Relaxed structures from a DFT study of cyclo[C(CH2CH3)(O)CCHCHCH] adsorbed on Ru(10-15)

They can include metastable forms and reference structures, such as a clean host or a free molecule. Learned potentials proposed many of the starting structures, and made any amorphous part.

A slab (C7H8ORu80), relaxed in rev-vdW-DF2 with the first 40 atoms held:
96
Lattice="12.5651 0 0 -1.1695 10.7792 0 0 0 25" pbc="T T F"
Ru 6.883 0.747 6
Ru 6.591 3.442 6
Ru 6.299 6.136 6
Ru 6.006 8.831 6
Ru 0.308 0.034 6.134
Ru 0.016 2.728 6.134
Ru -0.276 5.423 6.134
Ru -0.569 8.118 6.134
Ru 4.544 1.856 6.803
Ru 4.252 4.551 6.803
Ru 3.96 7.246 6.803
Ru 3.667 9.941 6.803
Ru 10.535 1.143 6.937
Ru 10.242 3.838 6.937
Ru 9.95 6.533 6.937
Ru 9.657 9.227 6.937
Ru 2.498 0.271 7.607
Ru 2.205 2.966 7.607
Ru 1.913 5.661 7.607
Ru 1.621 8.355 7.607
Ru 8.196 2.252 7.741
Ru 7.903 4.947 7.741
Ru 7.611 7.642 7.741
Ru 7.318 10.337 7.741
Ru 0.159 1.381 8.411
Ru -0.134 4.075 8.411
Ru -0.426 6.77 8.411
Ru -0.718 9.465 8.411
Ru 6.149 0.667 8.544
Ru 5.857 3.362 8.544
Ru 5.564 6.057 8.544
Ru 5.272 8.752 8.544
Ru 10.385 2.49 9.214
Ru 10.092 5.185 9.214
Ru 9.8 7.88 9.214
Ru 9.508 10.574 9.214
Ru 3.81 1.777 9.348
Ru 3.518 4.471 9.348
Ru 3.225 7.166 9.348
Ru 2.933 9.861 9.348
Ru 8.358 0.907 10.043
Ru 8.06 3.594 10.025
Ru 7.756 6.292 10.002
Ru 7.471 9.002 10.009
Ru 1.765 0.195 10.116
Ru 1.469 2.887 10.107
Ru 1.185 5.582 10.113
Ru 0.889 8.282 10.115
Ru 5.977 2.021 10.774
Ru 5.71 4.712 10.798
Ru 5.404 7.386 10.802
Ru 5.114 10.1 10.798
Ru 11.995 1.288 10.938
Ru 11.681 4.004 10.94
Ru 11.384 6.692 10.944
Ru 11.095 9.375 10.932
Ru 3.931 0.417 11.636
Ru 3.635 3.119 11.643
Ru 3.341 5.824 11.636
Ru 3.051 8.503 11.633
Ru 9.325 5.128 11.723
Ru 9.058 7.775 11.693
Ru 9.609 2.448 11.797
Ru 8.736 10.471 11.888
Ru 1.617 1.563 12.334
Ru 1.296 4.23 12.333
Ru 0.983 6.927 12.325
Ru 0.702 9.629 12.336
Ru 7.228 3.525 12.472
Ru 6.959 6.182 12.472
Ru 6.65 8.859 12.473
Ru 7.515 0.791 12.553
Ru 11.962 2.658 13.062
Ru 11.62 5.376 13.086
Ru 11.337 8.041 13.099
Ru 5.296 1.929 13.231
Ru 5.008 4.632 13.232
Ru 4.708 7.311 13.236
Ru 4.39 10.008 13.239
Ru 11.064 10.74 13.155
C 9.036 0.384 13.823
O 10.111 2.57 13.893
C 8.398 9.85 14.021
H 7.787 8.929 14.228
C 9.865 1.36 14.642
C 9.724 9.943 14.692
C 11.149 0.566 14.941
H 10.104 9.133 15.325
H 8.269 2.402 15.592
H 11.779 0.887 15.777
C 9.129 1.794 15.923
H 7.925 0.015 16.292
H 9.81 2.467 16.473
C 8.656 0.65 16.816
H 9.491 0.013 17.142
H 8.169 1.048 17.716

A slab (C7H8ORu80), relaxed in rev-vdW-DF2 with the first 40 atoms held:
96
Lattice="12.5651 0 0 -1.1695 10.7792 0 0 0 25" pbc="T T F"
Ru 6.883 0.747 6
Ru 6.591 3.442 6
Ru 6.299 6.136 6
Ru 6.006 8.831 6
Ru 0.308 0.034 6.134
Ru 0.016 2.728 6.134
Ru -0.276 5.423 6.134
Ru -0.569 8.118 6.134
Ru 4.544 1.856 6.803
Ru 4.252 4.551 6.803
Ru 3.96 7.246 6.803
Ru 3.667 9.941 6.803
Ru 10.535 1.143 6.937
Ru 10.242 3.838 6.937
Ru 9.95 6.533 6.937
Ru 9.657 9.227 6.937
Ru 2.498 0.271 7.607
Ru 2.205 2.966 7.607
Ru 1.913 5.661 7.607
Ru 1.621 8.355 7.607
Ru 8.196 2.252 7.741
Ru 7.903 4.947 7.741
Ru 7.611 7.642 7.741
Ru 7.318 10.337 7.741
Ru 0.159 1.381 8.411
Ru -0.134 4.075 8.411
Ru -0.426 6.77 8.411
Ru -0.718 9.465 8.411
Ru 6.149 0.667 8.544
Ru 5.857 3.362 8.544
Ru 5.564 6.057 8.544
Ru 5.272 8.752 8.544
Ru 10.385 2.49 9.214
Ru 10.092 5.185 9.214
Ru 9.8 7.88 9.214
Ru 9.508 10.574 9.214
Ru 3.81 1.777 9.348
Ru 3.518 4.471 9.348
Ru 3.225 7.166 9.348
Ru 2.933 9.861 9.348
Ru 8.339 0.908 10.003
Ru 8.065 3.603 10.022
Ru 7.764 6.292 10.019
Ru 7.464 8.996 10.01
Ru 1.77 0.193 10.111
Ru 1.478 2.891 10.111
Ru 1.172 5.581 10.112
Ru 0.885 8.272 10.12
Ru 6 2.01 10.804
Ru 5.704 4.699 10.792
Ru 5.401 7.411 10.789
Ru 5.126 10.093 10.806
Ru 11.969 1.299 10.933
Ru 11.682 3.989 10.938
Ru 11.402 6.704 10.931
Ru 11.097 9.394 10.939
Ru 3.931 0.42 11.64
Ru 3.634 3.121 11.645
Ru 3.324 5.814 11.644
Ru 3.043 8.517 11.638
Ru 9.625 2.389 11.735
Ru 8.763 10.521 11.706
Ru 9.284 5.087 11.8
Ru 9.022 7.81 11.769
Ru 1.579 1.539 12.319
Ru 1.284 4.229 12.337
Ru 0.728 9.632 12.333
Ru 0.995 6.899 12.351
Ru 7.541 0.823 12.472
Ru 7.237 3.471 12.475
Ru 6.927 6.19 12.481
Ru 6.695 8.875 12.557
Ru 11.906 2.631 13.086
Ru 11.602 5.353 13.076
Ru 11.309 8.081 13.077
Ru 11.051 10.764 13.09
Ru 5.299 1.931 13.232
Ru 4.979 4.605 13.234
Ru 4.65 7.329 13.231
Ru 4.402 10.047 13.234
O 9.685 5.29 13.852
C 9.459 7.761 13.877
C 8.335 8.655 14.196
C 7.586 6.428 14.522
C 9.13 6.417 14.55
H 8.466 9.701 14.483
C 7.202 7.856 14.598
H 7.093 5.75 15.235
H 6.442 8.226 15.294
H 10.805 6.295 15.872
C 9.704 6.308 15.98
H 9.409 5.315 16.362
H 9.623 8.394 16.625
C 9.301 7.399 16.966
H 8.213 7.428 17.126
H 9.774 7.214 17.941

A slab (C7H8ORu80), relaxed in rev-vdW-DF2 with the first 40 atoms held:
96
Lattice="12.5651 0 0 -1.1695 10.7792 0 0 0 25" pbc="T T F"
Ru 6.883 0.747 6
Ru 6.591 3.442 6
Ru 6.299 6.136 6
Ru 6.006 8.831 6
Ru 0.308 0.034 6.134
Ru 0.016 2.728 6.134
Ru -0.276 5.423 6.134
Ru -0.569 8.118 6.134
Ru 4.544 1.856 6.803
Ru 4.252 4.551 6.803
Ru 3.96 7.246 6.803
Ru 3.667 9.941 6.803
Ru 10.535 1.143 6.937
Ru 10.242 3.838 6.937
Ru 9.95 6.533 6.937
Ru 9.657 9.227 6.937
Ru 2.498 0.271 7.607
Ru 2.205 2.966 7.607
Ru 1.913 5.661 7.607
Ru 1.621 8.355 7.607
Ru 8.196 2.252 7.741
Ru 7.903 4.947 7.741
Ru 7.611 7.642 7.741
Ru 7.318 10.337 7.741
Ru 0.159 1.381 8.411
Ru -0.134 4.075 8.411
Ru -0.426 6.77 8.411
Ru -0.718 9.465 8.411
Ru 6.149 0.667 8.544
Ru 5.857 3.362 8.544
Ru 5.564 6.057 8.544
Ru 5.272 8.752 8.544
Ru 10.385 2.49 9.214
Ru 10.092 5.185 9.214
Ru 9.8 7.88 9.214
Ru 9.508 10.574 9.214
Ru 3.81 1.777 9.348
Ru 3.518 4.471 9.348
Ru 3.225 7.166 9.348
Ru 2.933 9.861 9.348
Ru 8.358 0.906 10.044
Ru 8.059 3.594 10.024
Ru 7.756 6.292 10.002
Ru 7.472 9.003 10.011
Ru 1.765 0.195 10.116
Ru 1.469 2.886 10.107
Ru 1.184 5.582 10.113
Ru 0.889 8.282 10.115
Ru 5.978 2.021 10.775
Ru 5.71 4.712 10.798
Ru 5.405 7.386 10.802
Ru 5.114 10.1 10.797
Ru 11.995 1.29 10.938
Ru 11.681 4.004 10.94
Ru 11.383 6.692 10.944
Ru 11.095 9.376 10.932
Ru 3.931 0.417 11.636
Ru 3.635 3.119 11.643
Ru 3.341 5.824 11.635
Ru 3.052 8.503 11.633
Ru 9.325 5.128 11.722
Ru 9.057 7.775 11.694
Ru 9.607 2.447 11.792
Ru 8.737 10.47 11.892
Ru 1.616 1.562 12.336
Ru 1.295 4.228 12.332
Ru 0.983 6.927 12.325
Ru 0.703 9.628 12.335
Ru 7.228 3.526 12.471
Ru 6.96 6.182 12.472
Ru 6.648 8.858 12.472
Ru 7.518 0.79 12.552
Ru 11.959 2.66 13.063
Ru 11.623 5.375 13.086
Ru 11.337 8.04 13.097
Ru 5.297 1.929 13.231
Ru 5.008 4.632 13.232
Ru 4.708 7.31 13.236
Ru 4.391 10.008 13.239
Ru 11.066 10.736 13.154
C 9.039 0.391 13.829
O 10.095 2.587 13.881
C 8.411 9.864 14.043
H 7.813 8.936 14.236
C 9.864 1.382 14.638
C 9.736 9.973 14.711
C 11.159 0.601 14.936
H 10.124 9.174 15.352
H 8.134 2.181 15.6
H 11.796 0.929 15.761
C 9.112 1.781 15.921
H 10.036 3.73 16.19
H 8.911 0.863 16.499
C 9.85 2.814 16.769
H 10.817 2.437 17.133
H 9.248 3.084 17.648

A slab (C7H8ORu80), relaxed in rev-vdW-DF2 with the first 40 atoms held:
96
Lattice="12.5651 0 0 -1.1695 10.7792 0 0 0 25" pbc="T T F"
Ru 6.883 0.747 6
Ru 6.591 3.442 6
Ru 6.299 6.136 6
Ru 6.006 8.831 6
Ru 0.308 0.034 6.134
Ru 0.016 2.728 6.134
Ru -0.276 5.423 6.134
Ru -0.569 8.118 6.134
Ru 4.544 1.856 6.803
Ru 4.252 4.551 6.803
Ru 3.96 7.246 6.803
Ru 3.667 9.941 6.803
Ru 10.535 1.143 6.937
Ru 10.242 3.838 6.937
Ru 9.95 6.533 6.937
Ru 9.657 9.227 6.937
Ru 2.498 0.271 7.607
Ru 2.205 2.966 7.607
Ru 1.913 5.661 7.607
Ru 1.621 8.355 7.607
Ru 8.196 2.252 7.741
Ru 7.903 4.947 7.741
Ru 7.611 7.642 7.741
Ru 7.318 10.337 7.741
Ru 0.159 1.381 8.411
Ru -0.134 4.075 8.411
Ru -0.426 6.77 8.411
Ru -0.718 9.465 8.411
Ru 6.149 0.667 8.544
Ru 5.857 3.362 8.544
Ru 5.564 6.057 8.544
Ru 5.272 8.752 8.544
Ru 10.385 2.49 9.214
Ru 10.092 5.185 9.214
Ru 9.8 7.88 9.214
Ru 9.508 10.574 9.214
Ru 3.81 1.777 9.348
Ru 3.518 4.471 9.348
Ru 3.225 7.166 9.348
Ru 2.933 9.861 9.348
Ru 8.339 0.909 10.001
Ru 8.061 3.608 10.026
Ru 7.775 6.296 10.046
Ru 7.473 8.979 10.01
Ru 1.766 0.185 10.114
Ru 1.479 2.885 10.111
Ru 1.176 5.578 10.109
Ru 0.889 8.272 10.113
Ru 5.999 2.012 10.8
Ru 5.689 4.704 10.778
Ru 5.409 7.402 10.794
Ru 5.11 10.114 10.799
Ru 11.969 1.295 10.943
Ru 11.683 3.986 10.941
Ru 11.406 6.703 10.937
Ru 11.092 9.393 10.928
Ru 3.924 0.427 11.632
Ru 3.637 3.121 11.643
Ru 3.339 5.814 11.635
Ru 3.052 8.524 11.636
Ru 9.623 2.381 11.724
Ru 8.761 10.518 11.692
Ru 9.328 5.062 11.803
Ru 9.02 7.814 11.895
Ru 1.569 1.534 12.324
Ru 1.292 4.221 12.334
Ru 1.034 6.908 12.333
Ru 0.709 9.607 12.333
Ru 7.538 0.844 12.471
Ru 7.231 3.497 12.47
Ru 6.931 6.234 12.548
Ru 6.64 8.946 12.473
Ru 11.916 2.631 13.086
Ru 11.667 5.358 13.064
Ru 11.357 8.053 13.145
Ru 11.045 10.745 13.097
Ru 5.3 1.94 13.233
Ru 4.996 4.639 13.234
Ru 4.677 7.337 13.233
Ru 4.409 10.038 13.232
C 8.314 6.949 13.85
O 9.843 5.056 13.915
C 8.548 8.35 14.03
H 7.75 9.115 14.231
C 9.359 6.191 14.659
C 9.869 8.565 14.68
C 10.44 7.257 14.926
H 8.105 3.74 15.338
H 10.064 9.443 15.307
H 6.834 4.981 15.451
H 11.129 7.092 15.761
C 7.752 4.601 15.928
C 8.82 5.684 16.013
H 9.694 5.303 16.57
H 8.442 6.559 16.57
H 7.488 4.238 16.932

A slab (C7H8ORu80), relaxed in rev-vdW-DF2 with the first 40 atoms held:
96
Lattice="12.5651 0 0 -1.1695 10.7792 0 0 0 25" pbc="T T F"
Ru 6.883 0.747 6
Ru 6.591 3.442 6
Ru 6.299 6.136 6
Ru 6.006 8.831 6
Ru 0.308 0.034 6.134
Ru 0.016 2.728 6.134
Ru -0.276 5.423 6.134
Ru -0.569 8.118 6.134
Ru 4.544 1.856 6.803
Ru 4.252 4.551 6.803
Ru 3.96 7.246 6.803
Ru 3.667 9.941 6.803
Ru 10.535 1.143 6.937
Ru 10.242 3.838 6.937
Ru 9.95 6.533 6.937
Ru 9.657 9.227 6.937
Ru 2.498 0.271 7.607
Ru 2.205 2.966 7.607
Ru 1.913 5.661 7.607
Ru 1.621 8.355 7.607
Ru 8.196 2.252 7.741
Ru 7.903 4.947 7.741
Ru 7.611 7.642 7.741
Ru 7.318 10.337 7.741
Ru 0.159 1.381 8.411
Ru -0.134 4.075 8.411
Ru -0.426 6.77 8.411
Ru -0.718 9.465 8.411
Ru 6.149 0.667 8.544
Ru 5.857 3.362 8.544
Ru 5.564 6.057 8.544
Ru 5.272 8.752 8.544
Ru 10.385 2.49 9.214
Ru 10.092 5.185 9.214
Ru 9.8 7.88 9.214
Ru 9.508 10.574 9.214
Ru 3.81 1.777 9.348
Ru 3.518 4.471 9.348
Ru 3.225 7.166 9.348
Ru 2.933 9.861 9.348
Ru 8.347 0.909 10.019
Ru 8.065 3.6 10.023
Ru 7.754 6.291 10.004
Ru 7.467 8.984 10.01
Ru 1.761 0.194 10.119
Ru 1.469 2.885 10.113
Ru 1.185 5.576 10.111
Ru 0.892 8.274 10.112
Ru 5.992 2.03 10.79
Ru 5.709 4.713 10.801
Ru 5.417 7.409 10.809
Ru 5.11 10.091 10.79
Ru 11.989 1.288 10.931
Ru 11.684 3.998 10.938
Ru 11.382 6.686 10.933
Ru 11.099 9.373 10.939
Ru 3.918 0.424 11.641
Ru 3.347 5.83 11.638
Ru 3.047 8.502 11.634
Ru 3.621 3.113 11.655
Ru 9.329 5.119 11.734
Ru 9.059 7.771 11.707
Ru 9.576 2.414 11.802
Ru 8.732 10.476 11.765
Ru 1.577 1.558 12.349
Ru 1.295 4.227 12.333
Ru 0.985 6.921 12.323
Ru 0.727 9.608 12.335
Ru 7.508 0.832 12.475
Ru 7.23 3.555 12.475
Ru 6.955 6.203 12.474
Ru 6.69 8.94 12.564
Ru 11.898 2.65 13.075
Ru 11.612 5.37 13.086
Ru 11.34 8.023 13.09
Ru 11.021 10.701 13.076
Ru 5.267 1.959 13.234
Ru 5 4.64 13.228
Ru 4.704 7.302 13.238
Ru 4.361 10.009 13.233
O 10.015 2.295 13.857
C 9.14 10.611 13.868
C 8.242 9.498 14.214
C 8.196 0.734 14.511
C 9.704 1.077 14.544
H 8.599 8.506 14.503
C 6.966 10.036 14.613
H 7.561 1.292 15.212
H 6.303 9.517 15.313
H 11.343 1.304 15.907
C 10.242 1.228 15.984
H 9.886 3.366 16.189
H 10.029 0.292 16.527
C 9.683 2.434 16.735
H 8.595 2.359 16.88
H 10.144 2.513 17.73
